Relaxed structures: In0.625Ga0.375Sb/In0.375Al0.625As0.5Sb0.5 on In0.25Al0.75Sb(001)

Each layer is strained to the substrate's lattice, and an alloy is one quasirandom cell.

A superlattice of the two layers (Al13As12Ga7In28Sb36), relaxed in r2SCAN:
96
Lattice="8.8459 0 0 0 8.8459 0 0 0 36.9707" pbc="T T T"
In 0.038 4.464 0.839
Ga 4.384 4.557 0.757
In 4.409 8.752 0.804
In 0 8.815 0.939
Sb 6.512 4.49 2.327
Sb 2.338 4.463 2.427
Sb 6.59 8.82 2.528
Sb 2.244 8.843 2.566
In 6.564 2.294 4.057
In 2.281 2.273 4.166
In 2.258 6.605 4.21
In 6.591 6.584 4.155
Sb 8.805 2.331 5.73
Sb 8.82 6.536 5.803
Sb 4.469 2.227 5.897
Sb 4.454 6.637 5.927
In 8.795 0.028 7.34
Ga 8.791 4.413 7.347
Ga 4.472 0.014 7.379
Ga 4.455 4.424 7.379
Sb 2.197 4.418 8.747
Sb 2.304 0.008 8.852
Sb 6.624 4.422 8.921
Sb 6.538 0.006 9.026
Ga 6.592 2.249 10.469
In 2.247 2.254 10.478
In 2.247 6.594 10.473
Ga 6.593 6.6 10.469
Sb 8.748 2.228 11.976
Sb 8.748 6.616 11.983
Sb 4.516 2.309 12.105
Sb 4.517 6.532 12.116
In 8.809 0.003 13.63
In 4.454 0.005 13.698
Ga 4.481 4.41 13.696
In 8.801 4.416 13.694
Sb 2.314 4.409 15.214
Sb 2.177 0.007 15.308
Sb 6.541 4.393 15.336
Sb 6.665 0.021 15.374
In 2.227 6.599 16.943
In 2.211 2.239 16.98
In 6.621 6.628 16.987
In 6.638 2.208 17.078
Sb 0.007 6.505 18.635
Sb 4.391 2.089 18.71
Sb 0.032 2.31 18.743
Sb 4.415 6.729 18.652
In 4.462 4.429 20.204
Al 8.773 4.459 20.301
In 0.039 8.783 20.251
Al 4.406 8.805 20.285
As 6.693 4.446 21.632
As 6.528 8.817 21.565
As 2.344 8.709 21.689
Sb 2.147 4.523 21.803
In 6.603 2.186 23.023
In 6.556 6.659 23.115
In 2.254 2.056 23.171
Al 2.348 6.776 23.248
Sb 8.8 2.069 24.719
As 4.389 6.681 24.695
Sb 0.066 6.77 24.652
Sb 4.476 2.199 24.822
Al 4.423 4.587 26.07
In 0.012 4.435 26.188
Al 4.524 8.711 26.179
Al 8.707 8.819 26.303
Sb 2.221 8.808 27.613
As 6.589 8.784 27.624
Sb 2.353 4.451 27.718
Sb 6.506 4.45 27.703
Al 6.497 2.053 28.988
Al 2.364 2.168 29.093
Al 6.605 6.756 29.081
Al 2.229 6.665 29.183
As 8.805 6.596 30.344
As 4.458 2.045 30.426
Sb 8.826 2.26 30.377
As 4.453 6.781 30.381
In 4.518 4.437 31.68
Al 8.73 4.567 31.759
Al 4.437 8.804 31.824
In 0.021 8.733 31.919
Sb 2.148 4.543 33.185
As 6.702 4.475 33.155
As 2.38 8.712 33.25
As 6.503 8.815 33.195
In 2.244 2.13 34.628
In 6.619 2.231 34.575
In 6.517 6.634 34.706
Al 2.37 6.717 34.732
Sb 0.102 6.688 36.137
Sb 8.841 2.173 36.238
As 4.338 6.565 36.245
Sb 4.439 2.317 36.309
